Relaxed structures from a DFT study of the asymmetric 44.4° grain boundary (1 -11 5)/(-1 -1 1) (Σ21) in CsCl-type IrAl

They can include metastable forms and reference structures, such as a clean host or a free molecule. Learned potentials proposed many of the starting structures, and made any amorphous part.

A form of the boundary (133 Al and 133 Ir atoms), relaxed in r2SCAN:
266
Lattice="7.3328 0 -0.0072 3.6664 14.8176 -0.005 -0.2023 5.3542 33.8008" pbc="T T T"
Ir 1.833 7.409 0
Al 6.727 1.364 0.137
Ir 7.944 10.121 0.234
Al 5.509 4.091 0.394
Ir 6.715 12.845 0.452
Al 4.281 6.804 0.627
Ir 1.836 0.764 0.737
Al 3.059 9.514 0.858
Ir 7.958 3.487 1.003
Al 9.168 12.245 1.098
Ir 6.739 6.199 1.255
Al 7.956 14.976 1.362
Ir 5.5 8.911 1.455
Al 3.068 2.894 1.643
Ir 4.274 11.639 1.696
Al 1.852 5.596 1.892
Ir 10.4 14.377 1.969
Al 7.961 8.294 2.121
Ir 5.531 2.283 2.252
Al 6.732 11.029 2.316
Ir 4.303 4.991 2.473
Al 5.518 13.768 2.565
Ir 3.075 7.706 2.727
Al 0.641 1.705 2.873
Ir 9.176 10.428 2.932
Al 6.768 4.388 3.147
Ir 7.94 13.158 3.151
Ir 3.091 1.076 3.436
Al 5.533 7.088 3.371
Al 4.284 9.825 3.588
Ir 1.88 3.795 3.74
Al 3.048 12.563 3.813
Ir 7.986 6.489 3.986
Ir 6.742 9.225 4.144
Al 9.202 15.305 4.123
Al 4.336 3.204 4.401
Ir 5.503 11.944 4.355
Al 3.124 5.854 4.638
Ir 4.341 14.705 4.637
Al 9.181 8.608 4.865
Ir 6.815 2.608 5.001
Al 7.962 11.334 5.041
Ir 5.593 5.291 5.235
Al 6.809 14.092 5.304
Ir 4.333 8.035 5.413
Al 1.946 1.985 5.617
Ir 3.056 10.739 5.676
Ir 9.229 13.449 5.868
Al 6.766 7.403 6.099
Ir 4.396 1.399 6.182
Al 7.951 4.706 6.19
Al 5.503 10.173 6.294
Al 4.268 12.862 6.366
Ir 3.148 4.071 6.517
Ir 1.927 6.799 6.646
Al 10.572 15.536 6.801
Ir 7.961 9.539 6.923
Ir 6.681 12.213 6.993
Al 5.623 3.467 7.263
Al 4.505 6.143 7.32
Ir 5.782 14.982 7.423
Al 3.064 9.008 7.562
Ir 0.867 2.713 7.735
Al 9.038 11.698 7.868
Ir 5.526 8.453 8.089
Al 8.487 15.059 8.325
Al 7.915 7.468 8.557
Al 4.933 13.099 8.752
Ir 3.623 2.559 8.951
Al 2.343 4.756 9.04
Ir 7.133 4.853 9.088
Ir 3.323 7.091 9.224
Al 6.485 10.569 9.211
Ir 3.725 11.015 9.179
Ir 3.591 15.325 9.271
Ir 7.338 13.177 9.372
Al 6.015 2.674 9.86
Al 5.812 6.835 9.998
Al 9.791 13.195 10.041
Al 6.057 15.385 9.97
Al 2.196 9.135 10.097
Ir 1.148 2.712 10.772
Ir 4.675 4.765 10.812
Ir 8.359 6.919 10.905
Ir 4.752 9.01 10.874
Ir 8.407 11.14 10.939
Ir 8.481 15.371 10.917
Ir 4.806 13.278 11.1
Al 3.534 2.682 11.585
Al 7.187 4.775 11.604
Al 7.167 9.023 11.615
Al 3.486 6.876 11.704
Al 3.57 11.126 11.709
Al 7.244 13.261 11.825
Al 3.591 15.418 11.755
Ir 5.996 2.687 12.56
Ir 2.298 4.781 12.588
Ir 5.954 6.886 12.589
Ir 2.302 9.026 12.639
Ir 5.99 11.14 12.646
Ir 6.029 15.406 12.631
Ir 9.682 13.272 12.673
Al 1.111 2.696 13.373
Al 4.738 4.782 13.364
Al 8.409 6.889 13.416
Al 4.764 9.024 13.406
Al 8.431 11.141 13.45
Al 8.462 15.394 13.459
Al 4.789 13.259 13.553
Ir 3.563 2.672 14.31
Ir 7.187 4.782 14.292
Ir 3.53 6.911 14.309
Ir 7.203 9.005 14.314
Ir 3.539 11.138 14.35
Ir 7.229 13.273 14.377
Ir 3.572 15.402 14.35
Al 2.313 4.782 15.117
Al 5.973 6.9 15.138
Al 5.991 2.682 15.158
Al 2.315 9.02 15.177
Al 5.994 11.131 15.164
Al 9.677 13.269 15.206
Al 6.011 15.396 15.196
Ir 1.107 2.681 16.034
Ir 4.755 4.787 16.014
Ir 1.09 6.898 16.021
Ir 4.764 9.023 16.035
Ir 8.437 11.145 16.051
Ir 4.783 13.267 16.082
Ir 8.455 15.381 16.068
Al 7.2 4.78 16.869
Al 3.534 6.901 16.867
Al 7.208 9.025 16.883
Al 3.555 11.144 16.918
Al 7.229 13.268 16.934
Al 3.564 15.389 16.932
Al 7.215 17.493 16.896
Ir 2.309 4.787 17.733
Ir 5.981 6.902 17.719
Ir 2.327 9.024 17.75
Ir 5.999 11.145 17.766
Ir 9.674 13.271 17.78
Ir 6.009 15.381 17.787
Ir 9.656 17.487 17.767
Al 4.753 4.772 18.605
Al 1.086 6.899 18.595
Al 4.77 9.038 18.637
Al 8.448 11.149 18.624
Al 4.773 17.487 18.643
Al 4.79 13.269 18.663
Al 8.451 15.386 18.684
Ir 3.534 6.896 19.424
Ir 7.191 4.766 19.451
Ir 7.224 9.03 19.451
Ir 3.56 11.163 19.487
Ir 7.233 13.258 19.492
Ir 3.576 15.387 19.509
Ir 7.2 17.497 19.491
Al 5.975 6.91 20.248
Al 2.301 4.775 20.342
Al 2.333 9.028 20.351
Al 5.999 11.145 20.395
Al 9.688 13.28 20.378
Al 6.026 15.387 20.438
Al 9.653 17.473 20.429
Ir 1.081 6.896 21.128
Ir 4.735 4.762 21.17
Ir 4.774 9.029 21.156
Ir 8.461 11.143 21.162
Ir 4.81 13.283 21.212
Ir 8.465 15.388 21.213
Ir 4.768 17.481 21.242
Al 7.172 4.75 22.046
Al 3.519 6.908 21.976
Al 7.194 9.042 22.092
Al 7.277 13.293 22.097
Al 3.597 11.145 22.186
Al 3.576 15.394 22.197
Al 7.23 17.486 22.216
Ir 5.958 6.89 22.701
Ir 2.282 4.797 22.884
Ir 2.356 9.028 22.862
Ir 6.012 11.159 22.927
Ir 2.405 13.249 22.896
Ir 6.089 15.404 22.989
Ir 9.616 17.457 23.029
Al 8.567 11.033 23.704
Al 4.706 4.784 23.831
Al 0.972 6.974 23.76
Al 4.951 13.334 23.803
Al 4.749 17.495 23.941
Ir 3.426 6.991 24.429
Ir 7.173 4.844 24.53
Ir 7.038 9.154 24.622
Al 4.278 9.599 24.59
Ir 7.44 13.078 24.577
Ir 3.63 15.316 24.713
Al 8.421 15.413 24.761
Ir 7.14 17.61 24.85
Al 5.83 7.07 25.049
Al 2.849 12.701 25.244
Al 2.276 5.11 25.476
Ir 5.238 11.716 25.713
Al 1.725 8.471 25.934
Ir 9.897 17.455 26.066
Al 7.699 11.161 26.239
Ir 4.981 5.187 26.378
Al 6.258 14.026 26.481
Al 5.141 16.702 26.538
Ir 4.083 7.956 26.808
Ir 2.802 10.63 26.878
Al 0.192 4.633 27
Ir 8.836 13.37 27.155
Ir 7.615 16.098 27.284
Al 6.495 7.307 27.435
Al 5.261 9.996 27.507
Al 2.812 15.463 27.611
Ir 6.368 18.77 27.619
Al 3.997 12.766 27.702
Ir 1.535 6.719 27.933
Ir 7.707 9.43 28.125
Al 8.818 18.184 28.184
Ir 6.43 12.134 28.388
Al 3.955 6.076 28.497
Ir 5.17 14.877 28.566
Al 2.802 8.835 28.76
Ir 3.949 17.561 28.8
Al 1.583 11.561 28.936
Ir 6.422 5.463 29.164
Al 7.64 14.315 29.163
Ir 5.261 8.224 29.446
Al 6.427 16.964 29.4
Al 1.562 4.864 29.678
Ir 4.022 10.943 29.657
Ir 2.777 13.68 29.815
Al 7.715 7.605 29.988
Ir 8.884 16.374 30.061
Al 6.479 10.343 30.213
Al 5.231 13.08 30.43
Ir 7.673 19.092 30.365
Ir 2.823 7.011 30.65
Al 3.995 15.78 30.654
Ir 1.588 9.741 30.869
Al 10.123 18.463 30.928
Ir 7.689 12.463 31.074
Al 5.245 6.401 31.236
Ir 6.461 15.178 31.328
Al 4.032 9.139 31.485
Ir 5.233 17.886 31.549
Al 2.803 11.874 31.68
Ir 0.364 5.792 31.832
Al 8.911 14.573 31.909
Ir 6.489 8.529 32.105
Al 7.696 17.274 32.158
Ir 5.264 11.257 32.346
Al 2.807 5.193 32.439
Ir 4.024 13.97 32.546
Al 1.596 7.924 32.703
Ir 2.806 16.682 32.798
Al 7.705 10.655 32.943
Ir 8.927 19.405 33.064
Al 6.482 13.364 33.174
Ir 4.048 7.324 33.349
Al 5.255 16.078 33.407
Ir 2.82 10.047 33.567
Al 4.037 18.804 33.664

A form of the boundary (129 Al and 129 Ir atoms), relaxed in r2SCAN:
258
Lattice="7.3328 0 -0.0029 3.6664 14.8176 0.0084 -0.151 4.0109 32.955" pbc="T T T"
Al 0 0 0
Ir 8.559 8.766 0.132
Al 6.102 2.727 0.245
Ir 7.341 11.488 0.376
Al 4.887 5.447 0.491
Ir 6.117 14.214 0.625
Al 3.675 8.164 0.753
Ir 1.222 2.12 0.868
Al 9.789 10.882 0.996
Ir 7.334 4.84 1.088
Al 8.562 13.608 1.236
Ir 6.118 7.562 1.353
Al 3.673 1.515 1.486
Ir 4.904 10.278 1.613
Al 2.453 4.241 1.728
Ir 3.681 13 1.84
Al 8.567 6.961 1.982
Ir 6.114 0.907 2.075
Ir 4.882 3.636 2.317
Al 7.345 9.68 2.253
Al 6.132 12.394 2.49
Ir 3.681 6.356 2.589
Al 4.905 15.116 2.737
Ir 2.473 9.074 2.851
Al 7.327 3.035 2.978
Ir 8.581 11.789 3.069
Al 6.129 5.746 3.214
Ir 7.354 14.519 3.326
Al 4.924 8.461 3.504
Ir 2.466 2.438 3.575
Al 3.71 11.19 3.722
Ir 1.243 5.15 3.788
Al 9.816 13.897 3.949
Ir 7.367 7.865 4.052
Al 4.9 1.85 4.218
Ir 6.141 10.591 4.333
Al 3.691 4.567 4.515
Ir 4.919 13.291 4.553
Al 2.494 7.253 4.74
Ir 7.356 1.208 4.764
Ir 6.108 3.938 4.991
Al 8.575 9.998 4.988
Al 7.389 12.655 5.195
Ir 4.954 6.663 5.297
Al 6.139 15.456 5.445
Ir 3.744 9.415 5.564
Al 1.223 3.35 5.674
Ir 9.845 12.069 5.807
Al 7.406 6.03 5.925
Ir 8.624 14.838 5.971
Ir 3.655 2.77 6.344
Al 6.181 8.789 6.256
Ir 2.533 5.442 6.587
Ir 8.637 8.193 6.736
Al 4.867 11.525 6.749
Al 3.702 14.15 6.687
Al 6.048 2.181 6.936
Ir 7.365 10.875 7.103
Ir 6.18 13.616 7.155
Al 3.832 7.606 7.336
Ir 1.198 1.504 7.494
Ir 7.234 4.177 7.605
Al 2.519 10.215 7.753
Al 8.676 12.965 7.794
Al 4.726 5.077 8.042
Ir 6.409 6.973 8.004
Al 7.344 15.711 8.056
Ir 5.007 9.639 8.385
Al 2.232 3.543 8.493
Ir 9.814 15.165 8.659
Al 1.735 7.019 8.845
Al 4.92 14.337 9.098
Ir 4.539 2.917 9.376
Ir 7.918 9.355 9.447
Ir 4.215 7.21 9.728
Ir 7.592 13.817 9.749
Al 7.114 2.517 9.75
Ir 7.922 5.129 9.849
Al 6.498 11.488 9.843
Al 3.022 9.442 10.286
Al 3.07 5.147 10.502
Al 6.69 7.304 10.46
Al 10.166 13.537 10.496
Al 6.605 15.945 10.568
Ir 5.462 9.448 11.221
Ir 9.012 11.507 11.276
Ir 9.087 15.778 11.328
Ir 1.734 3.085 11.372
Ir 5.453 5.174 11.384
Ir 1.789 7.324 11.389
Ir 5.326 13.626 11.379
Al 4.16 11.51 11.946
Al 4.251 3.083 12.077
Al 7.853 9.428 12.068
Al 4.182 15.765 12.081
Al 4.24 7.308 12.202
Al 7.809 13.626 12.197
Al 7.868 5.2 12.274
Ir 2.988 9.436 13.005
Ir 6.59 11.521 13.039
Ir 2.933 13.641 13.048
Ir 6.649 3.063 13.063
Ir 2.994 5.194 13.091
Ir 6.663 7.33 13.077
Ir 6.633 15.795 13.09
Al 5.412 9.439 13.839
Al 9.047 11.526 13.814
Al 1.752 3.075 13.898
Al 5.437 5.184 13.881
Al 1.782 7.326 13.912
Al 5.39 13.646 13.888
Al 9.085 15.777 13.862
Ir 4.157 11.533 14.732
Ir 4.199 3.081 14.767
Ir 7.878 5.201 14.803
Ir 4.222 7.322 14.782
Ir 7.871 9.418 14.753
Ir 7.839 13.657 14.758
Ir 4.188 15.76 14.762
Al 6.642 3.071 15.598
Al 2.997 5.199 15.631
Al 6.659 7.321 15.647
Al 2.975 9.429 15.598
Al 6.613 11.53 15.569
Al 2.956 13.647 15.589
Al 6.632 15.776 15.629
Ir 1.753 3.078 16.486
Ir 5.435 5.204 16.483
Ir 1.781 7.314 16.502
Ir 5.418 9.425 16.476
Ir 9.054 11.537 16.451
Ir 5.4 13.646 16.469
Ir 9.083 15.773 16.466
Al 4.204 3.074 17.323
Al 4.176 11.529 17.305
Al 7.838 13.651 17.321
Al 7.879 5.203 17.363
Al 4.222 7.321 17.383
Al 7.861 9.421 17.354
Al 4.193 15.779 17.354
Ir 2.957 13.649 18.15
Ir 6.647 3.09 18.191
Ir 2.997 5.193 18.195
Ir 6.679 7.317 18.22
Ir 2.964 9.432 18.199
Ir 6.613 11.528 18.17
Ir 6.637 15.769 18.185
Al 9.054 11.525 19.04
Al 1.751 3.073 19.09
Al 5.446 5.204 19.064
Al 1.788 7.325 19.139
Al 5.424 9.412 19.114
Al 5.398 13.667 19.071
Al 9.083 15.775 19.054
Ir 4.202 3.056 19.862
Ir 7.902 5.209 19.904
Ir 4.245 7.329 19.913
Ir 7.847 9.414 19.948
Ir 4.172 11.52 19.875
Ir 7.842 13.656 19.861
Ir 4.186 15.787 19.889
Al 6.595 11.542 20.75
Al 2.967 13.651 20.678
Al 3.026 5.225 20.756
Al 6.653 3.085 20.871
Al 2.982 9.422 20.885
Al 6.584 15.767 20.876
Al 6.675 7.341 21.006
Ir 1.748 3.072 21.624
Ir 5.509 5.224 21.574
Ir 9.046 11.526 21.563
Ir 5.382 13.676 21.568
Ir 9.101 15.765 21.58
Ir 1.823 7.343 21.677
Ir 5.373 9.402 21.732
Al 4.23 2.905 22.384
Al 7.766 13.703 22.45
Al 0.669 5.313 22.456
Al 4.145 11.547 22.492
Al 7.814 9.409 22.666
Al 4.337 7.363 23.109
Ir 2.913 13.721 23.103
Ir 3.243 5.033 23.203
Ir 6.621 11.641 23.224
Al 3.721 16.333 23.202
Ir 2.918 9.496 23.505
Ir 6.296 15.933 23.576
Al 5.915 4.513 23.854
Al 9.1 11.831 24.107
Ir 1.021 3.685 24.294
Al 8.603 15.308 24.459
Ir 5.829 9.211 24.568
Al 3.491 3.139 24.896
Ir 4.426 11.877 24.949
Al 6.109 13.773 24.911
Al 2.159 5.885 25.159
Al 8.316 8.635 25.199
Ir 3.601 14.673 25.347
Ir 9.637 17.346 25.458
Al 7.003 11.244 25.616
Ir 4.655 5.234 25.797
Ir 3.47 7.975 25.849
Al 4.788 16.67 26.017
Al 5.969 7.325 26.204
Ir 2.198 10.658 26.217
Al 7.133 4.701 26.265
Ir 8.303 13.408 26.365
Ir 7.18 16.08 26.608
Al 4.654 10.061 26.696
Ir 2.212 4.013 26.981
Al 3.429 12.82 27.027
Ir 0.99 6.781 27.146
Al 9.612 15.5 27.278
Ir 7.091 9.435 27.388
Al 4.696 3.394 27.507
Ir 5.881 12.188 27.655
Al 3.447 6.195 27.758
Al 2.26 8.853 27.964
Ir 4.728 14.913 27.961
Al 8.341 11.597 28.212
Ir 3.48 17.642 28.188
Ir 5.916 5.559 28.399
Al 7.145 14.283 28.437
Ir 4.694 8.26 28.619
Al 5.935 17 28.734
Ir 3.468 10.985 28.9
Al 1.019 4.953 29.003
Al 7.125 7.66 29.23
Ir 9.592 13.701 29.165
Al 5.911 10.39 29.449
Ir 8.37 16.412 29.377
Ir 3.482 4.331 29.626
Al 4.707 13.104 29.738
Ir 2.254 7.061 29.883
Al 3.508 15.815 29.974
Ir 8.362 9.776 30.101
Al 5.93 3.734 30.216
Ir 7.154 12.494 30.363
Al 4.703 6.456 30.463
Ir 5.954 15.214 30.635
Al 3.49 9.171 30.699
Ir 4.721 17.943 30.877
Al 2.268 11.889 30.97
Ir 7.154 5.85 31.112
Al 8.383 14.61 31.225
Ir 5.931 8.572 31.339
Al 7.163 17.335 31.466
Ir 4.718 11.288 31.599
Al 2.273 5.243 31.717
Ir 3.502 14.011 31.865
Al 1.046 7.969 31.956
Ir 9.613 16.731 32.085
Al 7.16 10.686 32.199
Ir 4.718 4.636 32.327
Al 5.948 13.403 32.461
Ir 3.495 7.363 32.576
Al 4.734 16.123 32.707
Ir 2.277 10.084 32.82

A form of the boundary (120 Al and 120 Ir atoms), relaxed in r2SCAN:
240
Lattice="7.3328 0 -0.0006 3.6664 14.8176 -0.0104 3.5802 -6.2035 30.5927" pbc="T T T"
Al 3.666 0 0
Ir 4.895 8.772 0.115
Al 2.436 2.724 0.267
Ir 3.683 11.497 0.354
Al 8.55 5.435 0.515
Ir 9.779 14.217 0.604
Al 7.34 8.162 0.735
Ir 4.876 2.119 0.876
Al 6.13 10.888 0.972
Ir 3.668 4.834 1.136
Al 4.9 13.619 1.232
Ir 2.463 7.554 1.348
Al 7.321 1.528 1.504
Ir 8.571 10.278 1.563
Al 6.112 4.225 1.769
Ir 7.352 13.018 1.831
Al 4.914 6.936 1.994
Ir 2.453 0.926 2.114
Al 3.703 9.675 2.202
Ir 8.551 3.62 2.356
Al 9.795 12.412 2.464
Ir 7.348 6.341 2.579
Al 4.892 0.337 2.746
Ir 6.141 9.062 2.802
Ir 4.925 11.813 3.041
Al 3.665 3.03 3.057
Al 2.46 5.721 3.248
Ir 7.347 -0.269 3.312
Al 8.607 8.44 3.44
Ir 6.1 2.42 3.607
Al 7.377 11.187 3.684
Ir 4.912 5.129 3.85
Al 6.133 13.972 3.955
Ir 3.731 7.849 4.056
Ir 9.83 10.572 4.22
Al 1.233 1.828 4.262
Ir 8.579 13.358 4.525
Al 7.339 4.514 4.555
Al 6.171 7.216 4.761
Ir 3.679 1.225 4.907
Al 4.966 9.947 4.905
Ir 2.447 3.938 5.11
Al 11.029 12.784 5.12
Ir 8.605 6.632 5.26
Ir 7.417 9.333 5.447
Al 6.084 0.628 5.567
Ir 6.16 12.175 5.693
Al 4.896 3.347 5.96
Al 3.731 6.03 5.971
Ir 1.263 -0.002 6.106
Al 9.92 8.617 6.206
Ir 7.351 2.655 6.307
Al 8.575 11.526 6.286
Ir 6.149 5.456 6.586
Ir 11.039 10.97 6.785
Al 3.641 -0.534 6.928
Ir 5.044 8.171 6.861
Al 2.481 2.173 7.053
Ir 6.108 -1.292 7.265
Al 6.2 10.376 7.347
Ir 9.153 5.335 7.592
Ir 4.912 1.483 7.801
Al 7.616 7.433 7.801
Ir 8.796 9.754 7.969
Al 4.922 13.012 7.966
Al 7.261 0.71 8.209
Al 4.293 5.267 8.407
Ir 7.379 12.273 8.414
Al 7.901 3.411 8.531
Al 4.044 9.54 8.706
Ir 3.021 3.182 9.305
Ir 6.727 5.429 9.333
Ir 10.276 7.433 9.264
Ir 10.283 11.729 9.387
Ir 6.611 9.471 9.517
Al 5.259 -0.885 9.76
Al 5.509 3.122 9.884
Al 5.393 7.431 10.049
Al 9.187 1.1 10.079
Al 9.155 5.34 10.141
Al 5.463 11.663 10.14
Al 9.099 9.54 10.337
Ir 7.876 -0.921 10.838
Ir 4.229 1.127 10.913
Ir 7.883 3.244 11.03
Ir 4.263 5.347 11.004
Ir 7.9 7.433 11.107
Ir 11.537 9.562 11.15
Ir 7.91 11.689 11.053
Al 2.986 -0.987 11.618
Al 6.655 1.118 11.66
Al 3.021 3.244 11.827
Al 6.686 5.355 11.862
Al 10.338 7.435 11.856
Al 10.345 11.739 11.857
Al 6.69 9.577 11.969
Ir 5.426 -0.979 12.635
Ir 9.101 1.121 12.67
Ir 5.469 3.255 12.684
Ir 5.445 11.708 12.728
Ir 9.149 5.35 12.768
Ir 5.447 7.461 12.779
Ir 9.132 9.581 12.842
Al 7.873 -0.983 13.438
Al 4.224 1.126 13.47
Al 7.898 3.236 13.561
Al 4.244 5.35 13.58
Al 7.91 7.465 13.622
Al 7.896 11.717 13.567
Al 11.577 9.581 13.671
Ir 2.987 -0.993 14.358
Ir 6.666 1.121 14.36
Ir 10.344 3.233 14.418
Ir 10.345 11.718 14.442
Ir 6.689 5.361 14.461
Ir 10.352 7.467 14.509
Ir 6.688 9.581 14.517
Al 5.434 -0.984 15.194
Al 9.113 1.12 15.242
Al 5.45 3.236 15.249
Al 9.127 5.358 15.339
Al 5.464 7.473 15.347
Al 5.455 11.705 15.284
Al 9.143 9.577 15.395
Ir 4.232 -3.124 16.147
Ir 7.889 -0.988 16.071
Ir 4.225 1.126 16.08
Ir 7.888 3.232 16.128
Ir 4.233 5.361 16.171
Ir 7.911 7.472 16.228
Ir 11.59 9.587 16.231
Al 3 -0.987 16.918
Al 6.681 -3.124 17.022
Al 6.667 1.128 16.967
Al 10.333 3.243 17.009
Al 6.679 5.357 17.028
Al 10.353 7.468 17.119
Al 6.704 9.576 17.151
Ir 5.445 -0.987 17.747
Ir 9.13 1.133 17.81
Ir 5.428 3.244 17.821
Ir 9.132 -3.115 17.86
Ir 9.108 5.339 17.905
Ir 5.476 7.472 17.919
Ir 9.151 9.573 17.954
Al 7.887 -0.983 18.619
Al 4.232 -3.146 18.731
Al 4.239 1.159 18.732
Al 7.891 3.238 18.726
Al 11.556 5.35 18.762
Al 7.922 7.476 18.928
Al 11.591 9.58 18.971
Ir 3.04 -0.969 19.439
Ir 6.667 -3.096 19.536
Ir 6.677 1.16 19.482
Ir 10.314 3.246 19.584
Ir 6.694 5.349 19.558
Ir 10.348 7.467 19.676
Ir 6.701 9.514 19.751
Al 5.478 -0.946 20.251
Al 9.114 -3.07 20.449
Al 5.422 3.254 20.448
Al 9.183 1.163 20.54
Al 5.39 7.493 20.509
Al 9.068 5.472 20.705
Al 9.318 9.479 20.829
Ir 7.966 -0.878 21.072
Ir 4.294 -3.135 21.202
Ir 4.301 1.16 21.325
Ir 7.85 3.164 21.256
Ir 11.556 5.412 21.284
Al 10.533 -0.946 21.883
Al 6.676 5.182 22.058
Ir 7.198 -3.679 22.175
Al 10.284 3.326 22.182
Al 7.316 7.883 22.38
Al 9.655 -4.419 22.623
Ir 5.781 -1.161 22.62
Al 6.961 1.161 22.788
Ir 9.665 7.11 22.788
Ir 5.424 3.258 22.997
Al 8.377 -1.783 23.242
Ir 8.469 9.885 23.323
Al 12.096 6.42 23.536
Ir 9.533 0.422 23.728
Al 10.936 9.127 23.66
Ir 3.538 -2.377 23.804
Ir 8.428 3.137 24.003
Al 6.002 -2.933 24.303
Ir 7.226 5.938 24.282
Al 4.657 -0.024 24.383
Ir 13.314 8.596 24.482
Al 10.846 2.563 24.618
Al 9.681 5.246 24.629
Ir 8.417 -3.582 24.896
Al 8.493 7.966 25.021
Ir 7.16 -0.74 25.142
Ir 5.972 1.961 25.329
Al 3.548 -4.19 25.468
Ir 12.13 4.656 25.479
Al 9.611 -1.353 25.683
Ir 10.898 7.369 25.682
Al 8.405 1.377 25.828
Al 7.238 4.079 26.033
Ir 5.998 -4.764 26.063
Al 13.344 6.766 26.326
Ir 4.747 -1.979 26.369
Ir 10.846 0.745 26.532
Al 8.444 -5.379 26.634
Ir 9.664 3.464 26.738
Al 7.2 -2.593 26.905
Ir 8.477 6.174 26.982
Al 5.97 0.153 27.149
Al 12.117 2.872 27.341
Ir 7.23 8.862 27.277
Ir 9.652 -3.219 27.548
Al 10.912 5.563 27.532
Ir 8.436 -0.468 27.787
Al 9.684 8.256 27.843
Ir 7.229 2.252 28.01
Al 4.782 -3.819 28.124
Ir 6.026 4.974 28.233
Al 10.874 -1.082 28.386
Ir 12.124 7.668 28.475
Al 9.663 1.658 28.595
Ir 7.225 -4.424 28.758
Al 8.465 4.368 28.82
Ir 6.006 -1.685 29.026
Al 7.256 7.066 29.085
Ir 12.114 1.039 29.241
Al 9.677 -5.026 29.357
Ir 10.909 3.76 29.453
Al 8.447 -2.295 29.617
Ir 9.701 6.475 29.713
Al 7.237 0.432 29.853
Ir 4.797 -5.624 29.985
Al 6.027 3.158 30.074
Ir 10.894 -2.903 30.234
Al 12.141 5.869 30.322
Ir 9.682 -0.179 30.474
